Ti4WN5 (I4/mmm)

Ti4WN5 was built from Ti4CrN5 (I4/mmm; itself a constructed crystal) by replacing Cr by W.

How was it computed?
The geometry is from r2SCAN (VASP, 520 eV cutoff) under symmetry constraints. Values from PBEsol (VASP) and the machine-learned potential MACE-MPA-0 follow a separate relaxation.

Computing times, on virtual CPUs of a shared Intel Xeon server
Method | k-points | One run
r2SCAN (VASP) | 10×10×10 | 3.2 min on 4 CPUs
PBEsol (VASP) | 10×10×10 | 2.6 min on 2 CPUs
SCAN+rVV10 (VASP) | 10×10×10 | 8.3 min on 2 CPUs
MACE-MPA-0 | n/a | under 1 s on 1 CPU
One run is the wall time to compute the 10-atom cell from scratch, at fixed geometry with those k-points, plus any analysis of its bands, orbitals and charges, which differs between methods.

A machine-learned potential finds that this structure, once disturbed, distorts and gains at least 24 meV per atom. The density of states is a broadened average over interpolated bands, and can be 20% or more from the value at the Fermi level itself.

What does the calculation predict?
Formation energy (eV/atom): r2SCAN gives −1.556, PBEsol gives −1.578, MACE-MPA-0 gives −1.444
Volume per atom (Å³): r2SCAN gives 9.66, PBEsol gives 9.45, MACE-MPA-0 gives 9.68
Bulk modulus (GPa): MACE-MPA-0 gives 270
Density of states at E_F (states/eV per atom): r2SCAN gives 0.44, PBEsol gives 0.44

It has no band gap in r2SCAN, and the states at the Fermi level are mainly Ti d.

What is known of its stability?
At 0 K, MACE-MPA-0 finds it unstable, with imaginary vibration in a supercell of 40 atoms (down to 112i cm⁻¹).

Where are the atoms?
The crystal is tetragonal (I4/mmm). Its primitive cell in extended XYZ format, in Å:
10
Lattice="0 -3.0126 0 -3.0126 0 0 1.5063 -1.5063 -10.6461" pbc="T T T"
N -1.506 -1.506 0
N -1.506 -1.506 -8.484
N 0 -3.013 -2.162
N -1.506 -1.506 -4.256
N 0 -3.013 -6.39
Ti -1.506 -1.506 -6.364
Ti 0 -3.013 -4.282
Ti -1.506 -1.506 -2.148
Ti 0 -3.013 -8.498
W 0 0 0